Relaxed surfaces of HfO2 (P42/nmc)

Miller indices refer to the conventional cell with roughly a = 3.6 Å, c = 5.2 Å. A slab's termination, or an adsorbate's site, needn't be the most stable one. Unless it was free, the lattice is the bulk crystal's, which may come from another functional.

A (311) slab (20 Hf and 40 O atoms), relaxed in r2SCAN with the first 22 atoms held:
60
Lattice="6.3135 0 0 -0.2344 9.5383 0 0 0 26.1717" pbc="T T F"
Hf 4.053 8.147 11.152
O 1.737 7.611 11.368
O 5.473 2.548 11.487
Hf 3.157 2.012 11.704
O 3.881 6.245 11.921
O 1.303 1.182 12.04
Hf 2.026 5.415 12.257
O 6.024 4.879 12.474
O 3.212 9.354 12.593
Hf 0.896 8.818 12.81
O 1.854 3.513 13.026
O 5.355 7.988 13.145
Hf 0 2.683 13.362
O 3.998 2.147 13.579
O 1.185 6.622 13.698
Hf 5.183 6.086 13.915
O 6.141 0.78 14.132
O 3.329 5.255 14.251
Hf 4.053 9.489 14.467
O 1.737 8.953 14.684
O 5.473 3.889 14.803
Hf 3.157 3.353 15.02
O -0.109 7.163 7.637
O 2.702 2.434 7.892
O 5.213 0.734 8.015
O 2.371 5.951 8.096
Hf 3.276 0.649 8.347
Hf 4.492 6.55 8.302
O 4.521 4.595 8.711
Hf 2.391 4.096 8.943
O 1.176 9.451 8.949
O 3.338 8.052 9.116
Hf 1.136 7.3 9.243
O 0.559 3.078 9.43
Hf 6.188 1.117 9.682
O 5.456 6.673 10.026
O 3.861 0.939 10.178
O 1.215 5.313 10.293
Hf 5.588 4.391 10.502
O 3.272 3.797 10.765
O 5.762 9.119 10.936
O 1.448 2.382 15.235
O 3.938 7.703 15.407
Hf 1.622 7.11 15.67
O 5.995 6.187 15.879
O 3.583 1.023 15.994
O 1.754 4.827 16.146
Hf 1.256 0.845 16.49
O 0.337 8.423 16.741
Hf 6.073 4.2 16.928
O 3.871 3.448 17.055
O 6.034 2.05 17.223
Hf 4.818 7.405 17.229
O 2.689 6.905 17.461
Hf 4.168 1.313 17.825
Hf 2.718 4.95 17.869
O 4.838 5.549 18.076
O 2.231 1.228 18.157
O 4.507 9.067 18.28
O 1.005 4.338 18.535

A (111) slab (10 Hf and 20 O atoms), relaxed in r2SCAN with the first 12 atoms held:
30
Lattice="5.0584 0 0 2.5292 5.7848 0 0 0 26.1283" pbc="T T F"
O 1.265 2.102 10.912
Hf 2.529 0.128 11.358
O 3.794 3.938 11.804
O 6.323 4.442 12.049
Hf 5.058 2.467 12.495
O 1.265 0.493 12.942
O 3.794 0.997 13.187
Hf 2.529 4.807 13.633
O 1.265 2.832 14.079
O 3.794 3.336 14.324
Hf 2.529 1.362 14.77
O 6.323 5.172 15.216
O 4.11 0.434 7.512
Hf 5.528 4.707 8.257
O 1.398 2.879 8.382
O 4.041 3.238 8.701
Hf 5.065 1.401 8.989
O 1.642 0.006 9.419
O 6.647 5.103 9.781
Hf 2.637 3.382 10.156
O 3.809 1.612 10.658
O 3.779 5.663 15.47
Hf 4.95 3.892 15.972
O 5.999 2.171 16.348
O 3.417 1.484 16.709
Hf 5.052 0.089 17.139
O 3.547 4.037 17.427
O 6.19 4.396 17.746
Hf 2.059 2.567 17.871
O 0.948 1.055 18.617
